Relaxed surfaces of Pd2In3 (P-3m1)

Miller indices refer to the conventional cell with roughly a = 4.6 Å, c = 5.5 Å. A slab's termination, or an adsorbate's site, needn't be the most stable one. Unless it was free, the lattice is the bulk crystal's, which may come from another functional.

A (01-11) slab (15 In and 10 Pd atoms), relaxed in r2SCAN:
25
Lattice="4.5621 0 0 -2.2811 6.8015 0 0 0 29.2039" pbc="T T F"
In 2.281 3.91 7.384
Pd 0 5.443 7.751
In 0 0.176 7.905
Pd 2.281 1.476 8.746
In 0 3.109 9.184
In 0 6.012 10.402
Pd 0 0.859 10.791
In 2.281 2.319 11.356
Pd 0 3.747 11.991
In 2.281 5.428 12.389
In 0 1.458 13.586
Pd 2.281 3.139 14.008
In 0 4.59 14.602
Pd 2.281 6.041 15.196
In 2.281 0.92 15.618
In 2.281 3.752 16.815
Pd 0 5.433 17.213
In 0 0.059 17.848
Pd 2.281 1.52 18.413
In 0 3.168 18.802
In 0 6.071 20.019
Pd 0 0.903 20.458
In 2.281 2.203 21.299
Pd 0 3.737 21.453
In 2.281 5.27 21.82

A (11-20) slab (18 In and 12 Pd atoms), relaxed in r2SCAN:
30
Lattice="5.5363 0 0 0 7.9018 0 0 0 25.7453" pbc="T T F"
In 0 0 7.023
In 1.937 2.68 7.103
In 3.599 5.221 7.103
Pd 4.719 2.618 7.27
Pd 0.818 5.283 7.27
In 3.56 1.308 9.4
In 1.976 6.594 9.4
Pd 0.819 1.295 9.492
In 0 3.951 9.476
Pd 4.717 6.607 9.492
In 0 0 11.738
In 1.975 2.628 11.719
Pd 4.705 2.628 11.748
Pd 0.831 5.274 11.748
In 3.562 5.274 11.719
Pd 0.831 1.323 13.998
In 3.562 1.323 14.027
In 0 3.951 14.007
In 1.975 6.578 14.027
Pd 4.705 6.579 13.998
In 0 0 16.269
In 1.976 2.643 16.345
Pd 4.717 2.656 16.254
Pd 0.819 5.246 16.254
In 3.56 5.259 16.345
Pd 0.818 1.333 18.475
Pd 4.719 6.569 18.475
In 3.599 1.271 18.642
In 1.937 6.631 18.642
In 0 3.951 18.723

A (10-10) slab (24 In and 16 Pd atoms), relaxed in r2SCAN:
40
Lattice="5.5363 0 0 0 9.1242 0 0 0 30.1436" pbc="T T F"
In 0.293 0 7.171
In 3.648 2.291 8.445
In 3.648 6.833 8.445
Pd 0.883 2.222 8.607
Pd 0.883 6.902 8.607
In 1.949 4.562 9.582
Pd 4.733 4.562 9.747
In 2.034 0 9.857
Pd 4.751 0 9.886
In 0.005 2.302 11.14
In 0.005 6.822 11.14
In 3.562 4.562 12.328
Pd 0.85 0 12.475
In 3.587 0 12.476
Pd 0.837 4.562 12.454
In 1.981 2.299 13.755
Pd 4.718 2.277 13.764
In 1.981 6.826 13.755
Pd 4.718 6.848 13.764
In 0.037 0 15.091
In 5.499 4.562 15.053
Pd 0.818 2.285 16.379
In 3.556 2.263 16.388
Pd 0.818 6.839 16.379
In 3.556 6.861 16.388
Pd 4.7 0 17.69
In 1.949 4.562 17.667
Pd 4.686 4.562 17.669
In 1.975 0 17.815
In 5.531 2.26 19.004
In 5.531 6.864 19.004
Pd 0.785 4.562 20.257
In 3.503 4.562 20.287
Pd 0.803 0 20.397
In 3.588 0 20.562
Pd 4.654 2.34 21.537
Pd 4.654 6.784 21.537
In 1.888 2.271 21.699
In 1.888 6.853 21.699
In 5.244 4.562 22.972

A (01-12) slab (18 In and 12 Pd atoms), relaxed in r2SCAN:
30
Lattice="4.5621 0 0 0 9.6483 0 0 0 25.8785" pbc="T T F"
In 0 0.042 7.055
In 0 3.328 7.103
In 0 6.477 7.296
Pd 2.281 8.176 7.322
Pd 2.281 1.574 7.42
In 2.281 6.502 9.429
Pd 0 1.701 9.492
In 2.281 3.303 9.463
In 2.281 9.638 9.631
Pd 0 4.827 9.653
In 0 0.106 11.706
Pd 2.281 4.914 11.757
In 0 6.483 11.804
In 0 3.194 11.885
Pd 2.281 8.03 11.883
In 2.281 3.336 13.994
Pd 0 8.149 13.995
In 2.281 0.047 14.074
Pd 0 1.616 14.122
In 2.281 6.424 14.172
Pd 2.281 1.703 16.225
In 0 6.541 16.247
In 0 0.029 16.45
In 0 3.227 16.415
Pd 2.281 4.83 16.387
Pd 0 4.957 18.459
In 2.281 0.053 18.582
Pd 0 8.003 18.557
In 2.281 3.202 18.775
In 2.281 6.488 18.824
